Relaxed crystal structures

SrCu6Si2 (P4/mmm), relaxed in r2SCAN:
{"group": "P4/mmm", "cell": {"a": 4.158, "c": 7.659}, "sites": [["Sr", "1a", 0, 0, 0], ["Cu", "1b", 0, 0, 0.5], ["Cu", "1d", 0.5, 0.5, 0.5], ["Cu", "4i", 0, 0.5, 0.3203], ["Si", "2h", 0.5, 0.5, 0.1654]]}

Cu8AlSi2 (Immm), relaxed in r2SCAN:
{"group": "Immm", "cell": {"a": 3.818, "b": 6.249, "c": 11.304}, "sites": [["Cu", "4g", 0, 0.291, 0], ["Cu", "4i", 0, 0, 0.1593], ["Cu", "8l", 0, 0.2215, 0.3425], ["Al", "2b", 0, 0.5, 0.5], ["Si", "4j", 0.5, 0, 0.3182]]}

Cu8AlSi2 (P-3m1), relaxed in r2SCAN:
{"group": "P-3m1", "cell": {"a": 4.021, "c": 9.711}, "sites": [["Al", "1a", 0, 0, 0], ["Cu", "2d", "1/3", "2/3", 0.0804], ["Cu", "2d", "1/3", "2/3", 0.8227], ["Cu", "2c", 0, 0, 0.2743], ["Si", "2d", "1/3", "2/3", 0.3276], ["Cu", "2d", "1/3", "2/3", 0.5694]]}
